Trigonal V3Mo2 from first principles

This crystal was modelled from Ti3Mo2 (R-3m; itself a constructed crystal) by replacing Ti by V.

r2SCAN: meta-GGA DFT, gave the structure
HSE06: hybrid DFT, relaxed for itself

Computing times, on virtual CPUs of a shared AMD EPYC server
Method | k-points | One run
r2SCAN | 10×10×10 | 33 s on 1 CPU
r2SCAN+SOC | 10×10×10 | 79 s on 1 CPU
HSE06 | 8×8×8 | 31 s on 4 CPUs
PBEsol+DMFT (w2dynamics) | 12×12×12 | not given
One run is the wall time to compute the 5-atom cell from scratch, at fixed geometry with those k-points, plus any analysis of its bands, orbitals and charges, which differs between methods. DMFT's k-points and times are for primitive cells, which can have fewer atoms, and one run covers its bands and all the iterations of its loop.

The plasma energy is the unscreened one, from the bands' slopes on the Fermi surface, which was sampled on a fine grid of its own, and not on the k-mesh. It is not the plasmon's energy, which is shifted by transitions between bands. Among metals that have been measured, Drude fits to optical data mostly come within 10% of such values for simple and noble metals. They are up to about 40% lower for transition metals and their compounds, and lower still for strongly correlated ones. The mean over directions is a root mean square. The resistivity is only the part that phonons cause in a perfect, ordered crystal, by the Boltzmann equation with harmonic phonons and no thermal expansion. In tests, half of 74 compounds measured 1.1 to 2 times r2SCAN's value, or 1.2 to 2.1 times PBEsol's, in part from their defects. A quarter measured more, carbides often several times as much, and a few about a third less than was computed. The mean over directions is the inverse of the mean conductivity, and is near a polycrystal's value. HSE06 tends to make a metal's bands too wide and its moments too large, so a GGA is often nearer to measurement.

The crystal is trigonal (R-3m). Its primitive cell in extended XYZ format, in Å:
5
Lattice="2.12 1.224 4.5339 -2.12 1.224 4.5339 0 -2.448 4.5339" pbc="T T T"
V 0 0 0
V 0 0 2.757
V 0 0 10.845
Mo 0 0 5.468
Mo 0 0 8.134

Property | r2SCAN | HSE06
Formation energy (eV/atom) | −0.123 | −0.142
Volume per atom (Å³) | 14.12 | 13.91
Resistivity from phonons at 300 K (mean over directions), in μΩ cm | 13.8 | n/a
Drude plasma energy (mean over directions), in eV | 5.51 | n/a

It has no band gap in r2SCAN, and the states at the Fermi level are mainly V d. It has none in HSE06 either. Dynamical mean-field theory (PBEsol+DMFT in w2dynamics; U = 3.2 eV and J = 0.53 eV on Mo d; U = 4.9 eV and J = 0.64 eV on V d) describes the paramagnet at 600 K. Such results depend on U and J. The paramagnet is a Fermi liquid. It has a mass enhancement of 1.2 and no large unscreened d moment.

At 0 K, r2SCAN finds no imaginary vibration in a supercell of 320 atoms, though the machine-learned potential SevenNet-0 finds almost no stiffness against one strain.